Relaxed structures: Cmcm FeAl6(111) on Fm-3m TaN(100)

2 cells of FeAl6(111) on 10 of TaN(100), with [11-2] along [01-2]; the film is strained by +3.4% and −3.8% in the plane and +0.8% along its normal. The learned potential PET-MAD placed the film on the substrate, for up to three pairs of terminations. DFT then relaxed up to 6 Å on each side of the interface, with the rest of the substrate held and the rest of the film rigid, and the same atoms of each slab alone.

The interface (72 Al, 12 Fe, 60 N and 60 Ta atoms), relaxed in r2SCAN+rVV10:
204
Lattice="3.1032 9.3095 0 -9.3095 3.1032 0 0 0 38.4" pbc="T T F"
N -6.484 3.003 6.753
N -3.381 3.003 6.753
N -0.277 3.003 6.753
N -6.484 6.106 6.753
N -3.381 6.106 6.753
N -0.277 6.106 6.753
N -6.484 9.209 6.753
N -3.381 9.209 6.753
N -0.277 9.209 6.753
N 2.826 9.209 6.753
Ta -1.831 1.448 7.114
Ta -8.037 4.551 7.114
Ta -4.934 4.551 7.114
Ta -1.831 4.551 7.114
Ta 1.272 4.551 7.114
Ta -4.934 7.654 7.114
Ta -1.831 7.654 7.114
Ta 1.272 7.654 7.114
Ta -4.934 10.757 7.114
Ta -1.831 10.757 7.114
Ta -6.444 3.025 9.04
Ta -3.341 3.025 9.04
Ta -0.238 3.025 9.04
Ta -6.444 6.128 9.04
Ta -3.341 6.128 9.04
Ta -0.238 6.128 9.04
Ta -6.444 9.231 9.04
Ta -3.341 9.231 9.04
Ta -0.238 9.231 9.04
Ta 2.865 9.231 9.04
N -1.789 1.476 9.291
N -7.995 4.58 9.291
N -4.892 4.58 9.291
N -1.789 4.58 9.291
N 1.314 4.58 9.291
N -4.892 7.683 9.291
N -1.789 7.683 9.291
N 1.314 7.683 9.291
N -4.892 10.786 9.291
N -1.789 10.786 9.291
N -6.507 3.011 11.294
N -3.404 3.011 11.294
N -0.301 3.011 11.294
N -6.507 6.114 11.294
N -3.404 6.114 11.294
N -0.301 6.114 11.294
N -6.507 9.217 11.294
N -3.404 9.217 11.294
N -0.301 9.217 11.294
N 2.802 9.217 11.294
Ta -1.844 1.462 11.506
Ta -8.05 4.565 11.506
Ta -4.947 4.565 11.506
Ta -1.844 4.565 11.506
Ta 1.259 4.565 11.506
Ta -4.947 7.668 11.506
Ta -1.844 7.668 11.506
Ta 1.259 7.668 11.506
Ta -4.947 10.771 11.506
Ta -1.844 10.771 11.506
Ta -3.437 3.194 13.498
Ta -3.353 6.102 13.505
Ta -0.288 6.242 13.517
Ta -6.419 6.333 13.49
Ta -6.519 9.107 13.545
Ta -0.34 9.099 13.531
Ta -3.346 9.398 13.514
Ta -0.281 0.113 13.564
N -2.037 1.492 13.582
Ta -6.416 2.936 13.56
Ta -0.291 2.904 13.565
N -7.833 4.627 13.588
N 1.399 7.744 13.648
N -5.077 10.83 13.594
N 1.121 4.549 13.699
N -1.741 4.587 13.744
N -5.03 4.663 13.758
N -1.943 7.706 13.798
N -4.79 7.768 13.761
N -1.674 10.81 13.801
Ta -1.715 1.499 15.68
Ta -8.114 4.58 15.697
N -6.519 6.098 15.709
N -3.365 6.259 15.743
N -6.333 9.277 15.716
Ta -4.759 10.855 15.706
N -3.365 3.004 15.76
N -6.398 3.089 15.773
N -0.289 3.093 15.782
N -0.412 6.187 15.771
Ta 1.286 7.474 15.812
N 2.816 9.135 15.759
N -3.42 9.236 15.758
N -0.193 9.177 15.77
Ta 1.284 4.643 15.891
Ta -4.846 4.628 16
Ta -1.931 4.651 15.989
Ta -4.982 7.644 16.015
Ta -1.882 7.833 16.098
Ta -1.787 10.731 16.072
N -1.709 1.483 17.783
N -8.063 4.602 17.76
N -4.951 10.83 17.832
Ta -6.502 6.294 17.938
N 1.175 7.708 17.894
Ta 2.746 9.164 17.932
Ta -3.295 2.889 18.006
Ta -3.364 6.024 18.036
Ta -0.131 5.999 18
Ta -6.535 9.208 17.951
N -1.675 4.402 18.104
N 1.165 4.425 18.07
N -5.139 4.51 18.083
Ta -3.366 9.376 18.069
N -5.147 1.759 18.189
N -1.821 7.617 18.22
N -4.834 7.711 18.213
Ta -0.281 9.38 18.151
Ta -6.794 3.095 18.63
Ta -0.254 2.788 18.688
Al -2.124 4.347 20.097
Al -4.811 4.621 20.113
Al -4.641 1.833 20.215
Al -1.892 8.272 20.24
Al -5.042 7.736 20.259
Al 0.149 0.628 20.491
Al -7.205 5.668 20.466
Al -6.654 10.052 20.58
Fe -2.221 1.963 20.815
Al -0.075 6.167 20.788
Al 0.686 8.816 20.755
Fe -6.752 3.326 20.921
Al -3.916 10.175 20.892
Al -0.208 3.235 21.451
Al -2.936 6.266 21.652
Al -7.371 7.849 21.879
Fe -0.975 7.632 22.568
Fe -5.515 9.2 22.628
Al -0.664 10.068 22.569
Al -5.385 2.867 22.72
Al -5.185 11.607 22.65
Al -1.089 1.08 22.772
Al -2.679 3.455 22.759
Al -7.314 4.878 22.909
Al -5.158 6.781 23.067
Al 1.543 7.306 23.089
Al -3.111 8.809 23.109
Al -0.539 5.277 23.18
Al -2.384 6.567 24.405
Al 0.234 3.022 24.503
Al -4.388 4.59 24.524
Al -6.96 8.14 24.474
Al -0.185 8.473 24.832
Al 2.811 9.264 24.91
Al -4.821 10.02 24.871
Al -1.888 10.793 24.871
Al -2.262 1.778 25.084
Al -6.879 3.312 25.112
Fe -1.962 4.238 25.054
Fe -6.623 5.785 25.063
Al -0.047 5.555 25.755
Al -4.702 7.106 25.755
Al 2 7.111 26.166
Al -2.655 8.663 26.166
Al -3.598 3.151 26.801
Al -8.253 4.703 26.801
Fe -0.734 9.992 26.836
Fe -5.389 11.543 26.836
Al -0.895 3.416 27.009
Al -5.55 4.967 27.009
Al -2.547 5.743 27.068
Al -7.202 7.295 27.068
Al 1.698 9.655 27.424
Al -2.957 11.206 27.424
Al -0.352 7.634 27.459
Al -5.007 9.185 27.459
Al 0.419 5.315 28.818
Al -4.236 6.866 28.818
Al -2.183 8.938 28.758
Al -6.837 10.49 28.758
Al -3.188 1.512 29.084
Al -0.239 2.245 29.142
Al -7.843 3.063 29.084
Al -4.894 3.796 29.142
Al -2.192 4.145 29.322
Al -6.847 5.697 29.322
Fe -1.748 6.56 29.27
Fe -6.403 8.111 29.27
Al 0.067 7.891 30.163
Al -4.588 9.443 30.163
Al 2.096 9.417 30.629
Al -2.558 10.968 30.629
Fe -3.722 3.022 30.976
Fe -8.377 4.574 30.976
Al 1.261 3.844 31.31
Al -3.394 5.396 31.31
Al -2.473 7.993 31.269
Al -7.128 9.545 31.269
Al -0.721 5.651 31.354
Al -5.376 7.202 31.354
Al -1.314 2.684 31.582
Al -5.968 4.235 31.582
Al -0.378 10.043 31.704
Al -5.033 11.595 31.704

The strained slab of Cmcm FeAl6(111) alone (72 Al and 12 Fe atoms), relaxed in r2SCAN+rVV10:
84
Lattice="3.1032 9.3095 0 -9.3095 3.1032 0 0 0 25.6" pbc="T T F"
Al -2.26 4.164 7.026
Al -6.915 5.715 7.026
Al -4.405 2.267 7.176
Al -9.06 3.818 7.176
Al -1.848 8.541 7.362
Al -6.503 10.093 7.362
Al -0.135 6.203 7.464
Al -4.79 7.755 7.463
Al 0.859 8.796 7.507
Al -3.796 10.347 7.508
Fe -2.02 1.874 7.79
Fe -6.675 3.425 7.79
Al -0.079 3.259 8.149
Al -4.734 4.81 8.149
Al -2.67 6.311 8.548
Al -7.325 7.863 8.547
Al -0.459 10.048 9.417
Al -5.113 11.599 9.417
Fe -0.853 7.631 9.497
Fe -5.508 9.183 9.497
Al -0.845 1.117 9.633
Al -5.5 2.668 9.633
Al -2.557 3.37 9.677
Al -7.212 4.922 9.677
Al 1.619 7.31 9.884
Al -3.036 8.862 9.884
Al -0.432 5.267 9.989
Al -5.086 6.818 9.989
Al 0.327 3.02 11.338
Al -4.327 4.572 11.338
Al -2.275 6.572 11.279
Al -6.929 8.124 11.279
Al -0.074 8.464 11.693
Al 2.892 9.215 11.745
Al -4.729 10.015 11.693
Al -1.763 10.766 11.745
Fe -1.899 4.223 11.923
Fe -6.553 5.775 11.923
Al -2.149 1.757 11.951
Al -6.804 3.309 11.951
Al 0.039 5.539 12.607
Al -4.615 7.091 12.607
Al 2.087 7.096 13.019
Al -2.568 8.648 13.019
Al -3.512 3.136 13.653
Al -8.167 4.687 13.653
Fe -0.647 9.976 13.689
Fe -5.302 11.528 13.689
Al -0.809 3.401 13.862
Al -5.464 4.952 13.862
Al -2.46 5.728 13.92
Al -7.115 7.28 13.92
Al -0.265 7.618 14.312
Al -4.92 9.17 14.312
Al 1.785 9.639 14.276
Al -2.87 11.191 14.276
Al -2.096 8.923 15.61
Al -6.751 10.475 15.61
Al 0.505 5.3 15.67
Al -4.15 6.851 15.67
Al -3.102 1.496 15.936
Al -7.757 3.048 15.936
Al -0.153 2.229 15.994
Al -4.807 3.781 15.994
Fe -1.662 6.545 16.122
Fe -6.317 8.096 16.122
Al -2.105 4.13 16.174
Al -6.76 5.682 16.174
Al 0.153 7.876 17.015
Al -4.502 9.428 17.015
Al 2.183 9.401 17.482
Al -2.472 10.953 17.482
Fe -3.636 3.007 17.828
Fe -8.291 4.558 17.828
Al -2.387 7.978 18.121
Al -7.042 9.529 18.121
Al -3.308 5.38 18.162
Al -0.635 5.635 18.206
Al -7.962 6.932 18.162
Al -5.29 7.187 18.206
Al -1.227 2.668 18.435
Al -5.882 4.22 18.435
Al -0.291 10.028 18.556
Al -4.946 11.58 18.556
